Relaxed crystal structures

RbBaCoH6 (F-43m), relaxed in r2SCAN:
{"group": "F-43m", "cell": {"a": 7.958}, "sites": [["Rb", "4a", 0, 0, 0], ["Ba", "4b", 0.5, 0.5, 0.5], ["Co", "4c", 0.25, 0.25, 0.25], ["H", "24g", 0.0548, 0.25, 0.25]]}

Ba2PtH6 (I4/mmm), relaxed in r2SCAN:
{"group": "I4/mmm", "cell": {"a": 5.421, "c": 9.107}, "sites": [["Ba", "4d", 0, 0.5, 0.25], ["Pt", "2a", 0, 0, 0], ["H", "8h", 0.2154, 0.2154, 0], ["H", "4e", 0, 0, 0.2914]]}

NaBaPdH3 (P63/mmc), relaxed in r2SCAN:
{"group": "P6_3/mmc", "cell": {"a": 6.067, "c": 6.056}, "sites": [["Na", "2a", 0, 0, 0], ["Ba", "2d", "1/3", "2/3", 0.75], ["Pd", "2c", "1/3", "2/3", 0.25], ["H", "6h", 0.1688, 0.3376, 0.25]]}

Ba2RhH5 (P4/nmm), relaxed in r2SCAN:
{"group": "P4/nmm", "origin": 2, "cell": {"a": 5.631, "c": 8.183}, "sites": [["Ba", "2a", 0.75, 0.25, 0], ["Ba", "2b", 0.75, 0.25, 0.5], ["Rh", "2c", 0.25, 0.25, 0.2547], ["H", "2c", 0.25, 0.25, 0.4795], ["H", "8j", 0.4609, 0.4609, 0.2441]]}

Ba2IrH5 (P4/nmm), relaxed in r2SCAN:
{"group": "P4/nmm", "origin": 2, "cell": {"a": 5.632, "c": 8.262}, "sites": [["Ba", "2a", 0.75, 0.25, 0], ["Ba", "2b", 0.75, 0.25, 0.5], ["Ir", "2c", 0.25, 0.25, 0.2559], ["H", "2c", 0.25, 0.25, 0.4724], ["H", "8j", 0.4614, 0.4614, 0.2471]]}

BaSrIrH5 (P4/nmm), relaxed in r2SCAN:
{"group": "P4/nmm", "origin": 2, "cell": {"a": 5.492, "c": 8.058}, "sites": [["Sr", "2a", 0.75, 0.25, 0], ["Ba", "2b", 0.75, 0.25, 0.5], ["Ir", "2c", 0.25, 0.25, 0.2408], ["H", "2c", 0.25, 0.25, 0.4639], ["H", "8j", 0.4665, 0.4665, 0.2308]]}

Ba2RhH5 (I4mm), relaxed in r2SCAN:
{"group": "I4mm", "cell": {"a": 5.635, "c": 8.172}, "sites": [["Ba", "4b", 0, 0.5, 0.25], ["Rh", "2a", 0, 0, 0.0084], ["H", "2a", 0, 0, 0.2326], ["H", "8c", 0.2108, 0.2108, 0.9977]]}

Ba2CoH5 (I4mm), relaxed in r2SCAN:
{"group": "I4mm", "cell": {"a": 5.543, "c": 7.953}, "sites": [["Ba", "4b", 0, 0.5, 0.25], ["Co", "2a", 0, 0, 0.0107], ["H", "2a", 0, 0, 0.2198], ["H", "8c", 0.2022, 0.2022, -0.0036]]}

Ba2IrH5 (Pmn21), relaxed in r2SCAN:
{"group": "Pmn2_1", "cell": {"a": 7.986, "b": 5.741, "c": 5.746}, "sites": [["Ba", "4b", 0.25, 0.7523, 0], ["Ir", "2a", 0, 0.2553, 0.0066], ["H", "2a", 0, 0.4736, 0.2242], ["H", "2a", 0, 0.4529, 0.7911], ["H", "2a", 0, 0.0382, 0.2049], ["H", "4b", 0.2108, 0.2468, 0.9971]]}

Ba2IrH5 (Cc), relaxed in r2SCAN:
{"group": "Cc", "cell": {"a": 9.831, "b": 5.741, "c": 11.481, "beta": 125.79}, "sites": [["Ba", "4a", 0.25, 0.0054, 0.375], ["Ba", "4a", 0.7504, 0.9866, 0.6247], ["Ir", "4a", 0.0011, 0.0099, 0.0035], ["H", "4a", 0.0016, 0.2307, 0.1124], ["H", "4a", 0.0003, 0.7944, 0.1028], ["H", "4a", 0.0005, 0.2062, 0.8943], ["H", "4a", 0.2123, 0.0048, 0.1048], ["H", "4a", 0.7902, 0.9966, 0.8933]]}
